Relaxed structures from a DFT study of interstitial O near the interface of amorphous HfO2 on amorphous InGaZn4O7

They can include metastable forms and reference structures, such as a clean host or a free molecule. Learned potentials proposed many of the starting structures, and made any amorphous part.

A periodic cell (Ga11Hf40In11O158Zn44, charge +1, net moment 1 μB), relaxed in r2SCAN:
264
Lattice="11 0 0 0 11 0 0 0 26.5684" pbc="T T T"
O 4.343 8.648 0.16
O 10.94 7.154 0.561
O 2.905 6.512 0.673
In 1.547 2.519 0.806
O 6.748 8.996 0.921
O 9.711 9.537 0.875
Zn 0.173 10.812 1.032
Zn 7.336 7.14 1.126
O 6.171 5.576 1.327
Zn 5.909 1.814 1.413
O 1.318 4.473 1.435
Zn 2.827 8.388 1.493
O 5.166 0.003 1.556
O 1.822 9.973 1.607
In 7.979 10.536 1.581
O 10.901 1.605 1.988
Zn 4.42 6.048 1.96
Zn 3.324 0.059 2.175
Zn 10.171 7.974 2.181
O 7.825 1.462 2.313
O 2.664 1.88 2.452
Zn 5.537 9.157 2.535
O 5.454 3.245 2.603
O 8.938 4.146 2.647
Ga 9.337 2.379 2.736
Zn 6.965 4.388 2.676
O 8.436 7.274 2.784
O 4.239 7.813 2.883
Zn 1.487 5.166 3.189
O 3.466 5.42 3.593
O 0.141 6.502 3.643
O 7.067 9.965 3.583
Zn 1.012 1.844 3.688
In 3.767 3.226 3.724
O 10.277 9.17 3.912
O 4.02 10.581 4.021
In 9.086 5.718 4.105
Zn 5.818 0.261 4.364
O 1.745 3.523 4.426
Zn 8.227 8.687 4.444
O 9.992 1.884 4.481
O 7.143 4.884 4.609
Ga 3.633 7.039 4.603
O 2.208 8.351 4.575
Zn 10.167 10.948 4.688
Ga 0.424 7.95 4.758
O 5.053 2.062 5.024
O 1.295 0.302 5.082
Ga 2.756 10.028 5.159
Zn 6.402 3.36 5.425
O 8.314 7.2 5.672
O 5.075 7.371 5.705
Zn 1.08 4.678 5.898
O 10.088 4.96 5.856
Zn 9.595 3.066 6.067
Zn 6.572 6.147 6.068
O 8.94 10.404 6.093
O 2.415 6.09 6.23
O 6.046 10.843 6.377
Ga 1.209 1.341 6.638
O 0.125 7.929 6.572
Zn 4.704 1.296 6.75
O 7.806 2.419 6.71
Zn 5.414 8.982 6.709
O 5.411 4.506 6.844
Ga 7.728 0.504 6.921
O 0.478 2.981 6.92
O 3.32 9.478 6.873
In 9.514 6.557 7.321
Zn 10.223 9.561 7.345
O 2.886 1.125 7.395
Zn 3.768 5.3 7.404
Zn 2.035 7.666 7.511
O 0.154 0.277 7.724
O 7.691 5.511 7.97
O 6.405 8.328 8.319
In 6.655 3.639 8.365
Ga 2.701 10.44 8.448
O 5.288 2.019 8.476
O 7.766 0.268 8.738
Zn 0.67 3.865 8.705
O 9.443 8.385 8.745
O 2.643 4.126 8.809
O 10.719 5.551 8.756
O 3.542 6.884 8.787
O 1.52 9.054 8.851
Zn 3.356 2.343 9.165
Zn 4.683 8.338 9.386
Ga 0.289 0.903 9.46
O 4.268 10.239 9.547
Zn 5.823 0.533 9.565
In 6.788 6.444 9.592
O 2.095 0.742 9.826
In 7.752 9.335 9.783
O 10.789 2.583 9.882
O 5.389 4.885 9.99
In 3.316 5.469 10.344
In 10.975 8.905 10.281
Zn 8.336 1.343 10.442
O 7.436 3.104 10.378
O 10.163 10.857 10.418
Ga 10.318 5.877 10.495
O 6.097 8.002 10.826
O 8.463 6.097 10.897
O 4.098 2.092 10.992
O 0.566 7.09 11.104
O 6.955 10.981 11.078
Zn 5.623 3.315 11.267
O 8.965 8.847 11.508
In 3.425 10.985 11.458
Zn 8.444 4.241 11.651
Zn 10.852 2.616 11.841
O 10.461 4.535 11.78
O 1.676 9.783 11.893
O 2.335 4.522 12.021
O 3.752 6.896 12
Zn 2.088 7.931 12.181
O 9.168 1.588 12.319
Zn 9.418 10.592 12.267
Zn 2.811 2.654 12.459
Ga 5.206 7.972 12.512
Zn 8.307 7.364 12.556
O 4.749 9.76 12.595
Zn 6.46 10.748 12.927
O 5.155 3.95 13.068
Zn 0.569 5.508 13.116
O 1.062 1.789 13.155
Zn 3.642 5.261 13.29
O 3.74 1.014 13.383
O 6.515 7.023 13.424
Zn 1.099 10.769 13.532
O 8.191 4.092 13.572
O 6.661 1.572 13.767
O 1.428 7.174 13.827
Ga 8.38 2.267 13.905
O 9.604 6.677 13.861
O 10.255 10.016 13.929
Zn 6.455 5.021 14.032
O 7.257 9.593 14.267
Zn 10.767 8.144 14.383
Hf 4.913 2.211 14.576
Zn 4.039 10.288 14.633
O 2.994 3.165 14.735
O 0 4.298 14.671
O 4.497 8.319 14.779
O 2.106 9.902 14.963
Hf 1.071 2.669 15.096
O 3.343 5.798 15.062
O 9.494 1.607 15.234
Hf 9.285 5.267 15.324
Hf 8.797 10.332 15.436
Hf 2.639 7.663 15.525
Hf 6.553 7.897 15.508
O 7.296 5.937 15.581
O 5.344 3.81 15.825
O 4.767 0.755 15.975
O 8.508 8.369 16.13
O 8.213 3.787 16.235
O 0.675 8.047 16.19
O 0.956 1.131 16.345
O 7.552 0.568 16.472
Hf 3.462 4.471 16.568
O 10.248 10.022 16.756
O 1.746 3.485 16.896
Hf 1.308 10.194 16.945
O 5.478 6.714 16.999
O 5.972 9.249 16.984
O 9.786 6.041 17.074
O 3.017 8.939 17.152
Hf 8.699 2.122 17.287
O 2.715 6.309 17.312
Hf 6.598 4.817 17.354
Hf 5.852 0.201 17.635
Hf 10.142 7.989 17.557
O 10.189 3.557 18.121
Hf 4.598 8.117 18.147
O 2.055 0.683 18.246
O 4.683 4.352 18.245
O 7.186 2.992 18.328
O 10.113 1.071 18.378
Hf 0.824 2.392 18.489
O 7.653 5.904 18.726
O 2.93 6.707 18.702
O 0.54 9.236 18.676
O 7.469 0.452 18.951
O 8.789 8.722 18.964
O 4.785 10.023 18.974
O 5.066 1.625 19.18
Hf 9.501 5.178 19.215
O 0.085 6.677 19.229
O 2.111 3.893 19.389
Hf 9.253 10.694 19.625
O 5.583 7.519 19.859
Hf 4.092 3.407 19.989
Hf 7.114 2.115 20.324
Hf 1.63 5.676 20.271
Hf 7.614 7.777 20.336
O 8.556 3.699 20.411
O 0.493 2.075 20.5
Hf 1.094 8.958 20.54
Hf 4.339 0.13 20.556
O 2.361 10.515 20.576
O 8.863 1.193 20.899
O 10.79 4.729 20.857
O 8.851 6.446 21.002
O 2.548 7.599 20.994
O 3.295 1.854 21.095
O 5.805 3.555 21.065
O 10.772 10.429 21.053
O 3.481 5.037 21.275
O 8.236 9.6 21.29
O 6.104 0.636 21.453
Hf 9.899 2.808 21.612
Hf 4.63 7.42 21.712
O 4.667 9.527 21.843
Hf 1.547 0.953 21.858
O 10.9 7.959 22.039
O 6.646 8.048 22.205
O 1.301 5.832 22.421
Hf 10.075 5.969 22.572
O 7.77 2.605 22.69
O 5.708 5.944 22.663
Hf 6.525 10.099 22.716
O 1.588 3.085 22.868
O 1.468 9.715 22.922
Hf 9.867 9.911 22.89
O 10.791 1.165 23.013
Hf 6.443 4.118 22.983
Hf 2.809 4.536 23.183
O 10.197 3.965 23.282
O 3.604 7.409 23.441
Hf 1.558 7.685 23.396
O 8.198 5.521 23.509
O 4.553 3.481 23.621
O 8.237 10.92 23.577
O 2.547 0.885 23.676
O 8.841 8.265 23.765
Hf 7.05 7.142 24.13
O 5.674 0.641 24.249
Hf 0.361 2.531 24.546
O 10.948 6.774 24.493
O 6.048 8.969 24.53
Hf 7.68 1.537 24.667
O 2.429 5.697 24.838
O 10.717 9.766 24.775
Hf 4.041 1.868 24.863
Hf 1.806 10.453 24.915
O 7.085 3.599 24.997
Zn 9.015 4.208 24.978
O 9.446 2.126 25.204
O 2.095 8.461 25.237
O 5.565 6.163 25.288
O 2.305 2.974 25.438
Hf 3.865 7.19 25.501
Hf 9.843 8.142 25.654
O 3.596 0.058 25.829
O 10.875 4.181 25.773
O 8.17 7.064 25.924
O 0.824 0.92 26.01
Hf 5.505 10.209 26.109
O 7.212 0.451 26.345
Zn 5.839 4.43 26.299
O 4.994 2.653 26.425
Hf 1.056 5.678 26.4

A periodic cell (Ga11Hf40In11O158Zn44), relaxed in r2SCAN:
264
Lattice="11 0 0 0 11 0 0 0 26.5684" pbc="T T T"
O 4.383 8.607 0.151
O 10.981 7.109 0.543
O 2.976 6.471 0.61
In 1.476 2.539 0.823
O 9.727 9.48 0.907
O 6.751 8.964 0.967
Zn 7.34 7.112 1.122
Zn 0.151 10.79 1.053
O 6.172 5.548 1.316
O 1.321 4.498 1.447
Zn 2.854 8.351 1.443
Zn 5.909 1.791 1.453
O 1.853 9.947 1.48
O 5.161 10.984 1.543
In 8.003 10.486 1.629
O 10.859 1.587 2.017
Zn 4.42 6.024 1.958
Zn 3.308 0.055 2.145
Zn 10.177 7.913 2.176
O 7.801 1.429 2.337
O 2.627 1.867 2.453
O 5.427 3.234 2.617
Zn 5.52 9.144 2.555
O 8.906 4.128 2.678
Zn 6.934 4.382 2.699
Ga 9.299 2.362 2.776
O 8.431 7.256 2.787
O 4.218 7.796 2.879
Zn 1.466 5.181 3.2
O 3.45 5.417 3.599
O 0.119 6.52 3.643
O 7.04 9.957 3.608
Zn 0.987 1.844 3.699
In 3.732 3.219 3.727
O 10.254 9.185 3.922
O 3.993 10.578 4
In 9.048 5.717 4.124
Zn 5.785 0.26 4.38
O 1.712 3.532 4.425
O 9.964 1.884 4.517
Zn 8.219 8.704 4.476
O 7.097 4.888 4.629
Ga 3.61 7.038 4.611
O 2.189 8.36 4.578
Zn 10.145 10.951 4.727
Ga 0.403 7.966 4.766
O 5.013 2.067 5.039
O 1.279 0.31 5.084
Ga 2.742 10.037 5.164
Zn 6.358 3.368 5.462
O 8.277 7.204 5.677
O 5.052 7.389 5.704
Zn 1.054 4.698 5.905
O 10.056 4.972 5.86
Zn 9.565 3.079 6.101
Zn 6.529 6.152 6.095
O 8.896 10.396 6.108
O 2.392 6.103 6.248
O 6.01 10.855 6.381
Ga 1.185 1.366 6.633
O 0.096 7.942 6.575
O 7.769 2.43 6.725
Zn 5.369 8.993 6.735
Zn 4.676 1.308 6.773
Ga 7.691 0.512 6.934
O 0.469 3.013 6.921
O 5.35 4.513 6.871
O 3.301 9.505 6.881
In 9.469 6.586 7.328
O 2.851 1.145 7.398
Zn 10.209 9.576 7.371
Zn 3.714 5.312 7.476
Zn 1.996 7.68 7.54
O 0.094 0.323 7.698
O 7.63 5.537 7.967
O 6.35 8.355 8.34
In 6.588 3.663 8.406
O 5.234 2.032 8.502
Ga 2.668 10.477 8.462
O 7.703 0.285 8.747
Zn 0.648 3.899 8.715
O 10.692 5.583 8.726
O 3.493 6.918 8.833
O 9.405 8.403 8.75
O 1.454 9.112 8.823
O 2.61 4.167 8.876
Zn 3.318 2.377 9.202
Ga 0.237 0.945 9.436
Zn 4.637 8.376 9.445
Zn 5.749 0.561 9.626
In 6.735 6.477 9.599
O 4.198 10.269 9.588
O 2.041 0.795 9.826
O 10.678 2.618 9.812
In 7.711 9.36 9.796
O 5.347 4.911 10.021
In 10.953 8.963 10.311
Zn 8.274 1.365 10.426
O 7.368 3.13 10.394
In 3.292 5.53 10.442
O 10.105 10.9 10.385
Ga 10.286 5.934 10.459
O 8.433 6.137 10.865
O 6.055 8.018 10.851
O 4.071 2.118 11.032
O 6.906 0 11.095
O 0.548 7.125 11.059
Zn 5.572 3.371 11.353
In 3.323 0.006 11.522
O 8.946 8.886 11.495
Zn 8.417 4.279 11.615
O 10.416 4.565 11.712
Zn 10.765 2.64 11.775
O 1.58 9.81 11.911
O 2.287 4.611 12.066
O 3.713 6.915 12.076
Zn 2.067 7.973 12.162
O 9.078 1.61 12.293
Zn 9.418 10.641 12.254
Zn 2.732 2.682 12.391
Zn 8.301 7.403 12.531
Ga 5.164 7.973 12.571
O 4.711 9.766 12.576
Zn 6.382 10.8 12.947
O 1.01 1.836 12.977
Zn 0.564 5.459 13.056
O 5.128 4.029 13.156
O 3.697 0.964 13.449
O 6.551 7.043 13.4
O 8.168 4.111 13.534
Zn 3.468 5.134 13.615
Zn 1.042 10.887 13.689
O 6.53 1.636 13.779
O 9.554 6.668 13.847
O 1.395 7.125 13.76
Ga 8.265 2.281 13.867
Zn 6.473 5.104 13.942
O 10.215 9.977 13.883
Zn 10.745 8.121 14.324
O 7.173 9.599 14.273
O 2.937 3.229 14.386
O 10.931 4.272 14.614
Zn 4.069 10.284 14.585
Hf 4.792 2.264 14.672
O 4.521 8.221 14.694
O 2.177 9.742 14.869
Hf 1.135 2.708 15.002
O 9.327 1.53 15.171
Hf 9.262 5.252 15.294
O 3.1 5.773 15.442
Hf 2.581 7.732 15.399
Hf 8.754 10.312 15.382
Hf 6.515 7.85 15.512
O 0.976 0.869 15.614
O 7.244 5.891 15.582
O 4.751 0.703 15.998
O 5.072 3.777 16.046
O 0.645 7.938 16.139
O 8.469 8.335 16.1
O 8.184 3.746 16.192
O 7.537 0.467 16.523
O 10.245 9.983 16.66
O 1.839 3.335 16.83
Hf 1.304 10.271 16.866
O 5.375 6.593 17.001
O 5.881 9.123 16.993
Hf 3.376 4.683 17.144
O 9.779 6.003 17.063
Hf 8.738 2.068 17.202
O 2.912 8.78 17.16
Hf 6.601 4.72 17.347
Hf 10.113 7.98 17.475
Hf 5.833 0.087 17.639
O 1.928 0.689 18.096
O 10.235 3.505 18.064
Hf 4.488 7.972 18.169
O 10.148 1.019 18.295
O 7.234 2.85 18.299
O 2.972 6.265 18.365
Hf 0.895 2.3 18.529
O 4.891 4.314 18.507
O 0.403 9.294 18.64
O 7.675 5.785 18.712
O 8.76 8.636 18.919
O 4.69 9.935 18.931
O 7.47 0.273 18.985
O 5.072 1.538 19.194
Hf 9.544 5.103 19.176
O 0.17 6.683 19.204
O 2.297 3.826 19.264
Hf 9.322 10.592 19.56
O 5.621 7.43 19.838
Hf 4.2 3.274 20.086
Hf 1.739 5.673 20.099
Hf 7.2 1.983 20.275
Hf 7.655 7.722 20.349
O 8.613 3.619 20.39
Hf 1.097 8.862 20.423
Hf 4.342 0.069 20.539
O 0.587 1.992 20.517
O 2.382 10.375 20.592
O 2.631 7.517 20.727
O 8.952 1.111 20.832
O 10.888 4.664 20.776
O 8.916 6.383 20.982
O 10.829 10.352 21.043
O 5.897 3.371 21.142
O 3.3 1.75 21.157
O 3.616 5.052 21.248
O 8.339 9.48 21.282
O 6.176 0.501 21.392
O 4.698 9.248 21.534
Hf 9.972 2.735 21.589
Hf 4.663 7.037 21.609
Hf 1.571 0.781 21.876
O 10.975 7.918 22.015
O 6.639 7.962 22.219
O 1.397 5.838 22.338
Hf 10.173 5.894 22.517
O 5.831 5.772 22.632
O 4.31 10.163 22.622
O 7.904 2.491 22.723
Hf 9.885 9.82 22.85
Hf 6.47 10.052 22.766
O 1.659 3.123 22.864
O 10.796 1.13 22.964
Hf 6.552 3.96 23.034
O 1.47 9.709 22.993
O 10.289 3.919 23.237
Hf 2.876 4.536 23.166
O 3.669 7.37 23.326
Hf 1.604 7.659 23.384
O 8.279 5.424 23.53
O 4.595 3.421 23.628
O 8.226 10.794 23.566
O 8.909 8.151 23.732
O 2.353 0.964 23.812
Hf 7.114 7.056 24.09
O 5.757 0.641 24.314
Hf 0.495 2.443 24.502
O 0.019 6.72 24.475
O 6.067 8.873 24.573
Hf 7.791 1.433 24.69
O 2.498 5.699 24.791
O 10.708 9.727 24.802
Hf 4.059 1.847 24.901
Zn 9.123 4.11 24.942
O 7.156 3.486 25.033
Hf 1.807 10.402 24.994
O 9.556 2.07 25.184
O 5.609 6.081 25.238
O 2.152 8.393 25.223
Hf 3.952 7.185 25.439
O 2.373 2.97 25.508
Hf 9.875 8.081 25.641
O 10.985 4.113 25.746
O 3.648 -0.001 25.781
O 8.183 7.051 25.926
O 0.845 0.891 26.073
Hf 5.56 10.172 26.117
Zn 5.884 4.38 26.289
O 7.309 0.356 26.363
O 5.025 2.615 26.449
Hf 1.123 5.656 26.361

A periodic cell (Ga11Hf40In11O158Zn44), relaxed in r2SCAN:
264
Lattice="11 0 0 0 11 0 0 0 26.5684" pbc="T T T"
O 4.343 8.649 0.164
O 10.938 7.153 0.577
O 2.903 6.514 0.68
In 1.544 2.531 0.811
O 6.747 8.997 0.928
O 9.706 9.537 0.905
Zn 0.157 10.822 1.046
Zn 7.335 7.143 1.137
O 6.17 5.58 1.333
Zn 5.911 1.815 1.41
O 1.317 4.483 1.438
Zn 2.824 8.392 1.494
O 5.17 0.005 1.564
O 1.822 9.982 1.585
In 7.975 10.539 1.596
O 10.899 1.616 1.998
Zn 4.421 6.059 1.965
Zn 3.323 0.066 2.168
Zn 10.171 7.98 2.195
O 7.825 1.468 2.328
O 2.664 1.887 2.453
Zn 5.533 9.163 2.543
O 5.455 3.249 2.597
Ga 9.336 2.388 2.748
O 8.939 4.155 2.654
Zn 6.964 4.393 2.682
O 8.435 7.282 2.793
O 4.233 7.823 2.887
Zn 1.492 5.185 3.185
O 3.471 5.431 3.597
O 0.145 6.521 3.648
O 7.065 9.971 3.587
Zn 1.013 1.86 3.692
In 3.77 3.236 3.723
O 10.277 9.189 3.924
O 4.02 10.597 4.018
In 9.083 5.731 4.112
Zn 5.821 0.275 4.363
O 1.748 3.541 4.418
O 9.997 1.899 4.491
Zn 8.232 8.713 4.465
O 7.141 4.899 4.609
Ga 3.628 7.05 4.616
O 2.209 8.373 4.571
Zn 10.169 10.966 4.711
Ga 0.427 7.97 4.766
O 5.056 2.079 5.022
O 1.302 0.32 5.08
Ga 2.762 10.046 5.164
Zn 6.407 3.374 5.439
O 8.315 7.218 5.675
O 5.08 7.395 5.702
Zn 1.084 4.705 5.888
O 10.09 4.982 5.857
Zn 9.602 3.085 6.078
Zn 6.573 6.166 6.073
O 8.933 10.418 6.104
O 2.423 6.118 6.216
O 6.052 10.852 6.367
Ga 1.22 1.365 6.633
O 0.131 7.954 6.577
Zn 4.715 1.298 6.747
O 7.814 2.44 6.706
Zn 5.41 8.998 6.728
O 5.42 4.537 6.838
Ga 7.721 0.523 6.941
O 0.495 3.009 6.903
O 3.322 9.5 6.877
In 9.514 6.59 7.327
O 2.893 1.142 7.393
Zn 3.771 5.32 7.398
Zn 10.226 9.587 7.366
Zn 2.034 7.694 7.524
O 0.152 0.31 7.711
O 7.694 5.544 7.971
O 6.401 8.355 8.334
O 5.31 2.044 8.442
In 6.661 3.671 8.373
Ga 2.701 10.47 8.458
Zn 0.696 3.902 8.688
O 10.751 5.592 8.733
O 7.763 0.3 8.75
O 2.668 4.148 8.78
O 3.547 6.918 8.776
O 9.44 8.412 8.753
O 1.506 9.095 8.848
Zn 3.377 2.37 9.153
Ga 0.285 0.945 9.446
Zn 4.685 8.368 9.424
In 6.797 6.486 9.6
O 4.245 10.257 9.572
Zn 5.752 0.635 9.679
O 2.087 0.786 9.83
O 10.751 2.628 9.812
In 7.739 9.381 9.792
O 5.412 4.908 9.979
In 3.346 5.508 10.333
In 10.981 8.956 10.308
Zn 8.335 1.36 10.436
O 7.447 3.132 10.373
O 10.155 10.903 10.402
Ga 10.335 5.926 10.467
O 4.211 2.025 10.929
O 8.482 6.136 10.877
O 6.079 8.02 10.852
O 6.945 0.004 11.089
O 0.568 7.133 11.092
Zn 5.643 3.35 11.284
O 8.97 8.895 11.506
In 3.373 10.954 11.489
Zn 8.452 4.282 11.639
O 10.464 4.579 11.744
Zn 10.847 2.666 11.768
O 2.412 4.484 11.918
O 1.623 9.798 11.935
O 3.741 6.908 12.02
Zn 2.071 7.946 12.223
O 9.168 1.617 12.305
Zn 2.843 2.634 12.347
Zn 9.479 10.636 12.277
Zn 8.333 7.405 12.547
Ga 5.195 7.959 12.581
O 4.751 9.764 12.623
Zn 6.478 10.741 12.939
O 1.096 1.876 12.974
O 5.152 3.951 13.077
Zn 0.418 5.539 13.169
O 3.712 1.028 13.349
Zn 3.564 5.225 13.303
O 6.577 7.016 13.397
O 8.179 4.108 13.552
Zn 1.125 10.806 13.702
O 6.649 1.574 13.761
O 1.424 7.09 13.821
Ga 8.361 2.282 13.882
O 9.611 6.673 13.861
O 10.243 9.986 13.928
Zn 6.453 5.049 13.984
O 7.258 9.591 14.293
Zn 10.798 8.143 14.387
Hf 4.884 2.192 14.561
Zn 4.098 10.213 14.617
O 2.99 3.172 14.705
O 10.92 4.259 14.658
O 4.578 8.203 14.733
O 2.242 9.629 14.872
Hf 1.072 2.612 14.981
O 3.333 5.729 15.094
O 9.435 1.614 15.233
Hf 9.268 5.271 15.349
O 1.048 0.76 15.546
Hf 2.641 7.614 15.531
Hf 6.565 7.881 15.518
Hf 8.819 10.319 15.453
O 7.263 5.918 15.577
O 4.773 0.689 15.935
O 5.292 3.743 15.869
O 8.533 8.358 16.141
O 8.179 3.801 16.236
O 0.678 7.959 16.176
O 7.565 0.529 16.523
Hf 3.393 4.373 16.581
O 1.686 3.273 16.847
O 10.294 10.009 16.752
Hf 1.378 10.248 16.896
O 5.481 6.696 17.026
O 5.967 9.222 16.999
O 9.771 6.033 17.106
O 3.028 8.891 17.156
Hf 8.704 2.14 17.254
O 2.693 6.231 17.343
Hf 6.556 4.796 17.352
Hf 5.846 0.175 17.635
Hf 10.185 7.992 17.555
O 1.874 0.733 18.115
O 10.162 3.543 18.135
Hf 4.592 8.089 18.162
O 10.092 1.061 18.342
O 7.165 2.934 18.317
O 4.652 4.316 18.253
Hf 0.828 2.346 18.574
O 7.629 5.852 18.734
O 2.939 6.65 18.722
O 0.574 9.223 18.656
O 7.42 0.367 19.008
O 8.809 8.702 18.98
O 4.754 10.006 18.976
O 5.046 1.601 19.188
Hf 9.493 5.161 19.206
O 0.098 6.67 19.25
O 2.111 3.888 19.366
Hf 9.245 10.683 19.614
O 5.588 7.509 19.879
Hf 4.081 3.379 19.993
Hf 7.1 2.084 20.304
Hf 1.629 5.663 20.276
Hf 7.619 7.773 20.342
O 8.53 3.686 20.421
Hf 1.083 8.937 20.514
Hf 4.321 0.107 20.563
O 0.469 2.053 20.565
O 2.369 10.455 20.667
O 8.853 1.181 20.89
O 10.777 4.712 20.866
O 8.845 6.435 21.007
O 2.545 7.58 21.013
O 3.264 1.827 21.093
O 5.798 3.526 21.07
O 10.767 10.406 21.053
O 3.467 4.997 21.292
O 8.236 9.59 21.306
O 6.083 0.631 21.474
Hf 9.863 2.8 21.63
Hf 4.631 7.416 21.723
Hf 1.533 0.911 21.887
O 4.684 9.507 21.853
O 10.899 7.938 22.044
O 6.655 8.028 22.22
O 1.296 5.814 22.435
Hf 10.076 5.959 22.566
O 7.781 2.593 22.714
O 5.693 5.93 22.681
Hf 6.54 10.088 22.714
O 1.583 3.06 22.89
Hf 9.887 9.901 22.91
O 10.776 1.135 23.048
Hf 6.437 4.103 22.977
O 1.394 9.713 22.985
Hf 2.801 4.51 23.195
O 10.195 3.955 23.298
Hf 1.558 7.673 23.399
O 8.196 5.514 23.511
O 3.607 7.438 23.457
O 4.553 3.462 23.625
O 8.242 10.913 23.59
O 2.545 0.855 23.699
O 8.848 8.257 23.781
Hf 7.053 7.133 24.14
O 5.675 0.637 24.271
O 10.952 6.77 24.509
O 6.06 8.967 24.539
Hf 0.351 2.524 24.557
Hf 7.681 1.53 24.673
O 2.436 5.698 24.839
O 10.687 9.781 24.832
Hf 4.036 1.854 24.871
O 7.076 3.597 25.001
Zn 9.009 4.207 24.985
Hf 1.788 10.441 24.955
O 9.437 2.131 25.231
O 5.564 6.165 25.302
O 2.079 8.447 25.256
O 2.303 2.974 25.439
Hf 3.865 7.192 25.506
Hf 9.84 8.136 25.669
O 10.876 4.182 25.784
O 3.595 0.055 25.852
O 8.168 7.052 25.937
O 0.818 0.93 26.033
Hf 5.509 10.208 26.112
Zn 5.834 4.428 26.304
O 7.21 0.456 26.363
O 4.982 2.655 26.433
Hf 1.055 5.686 26.396
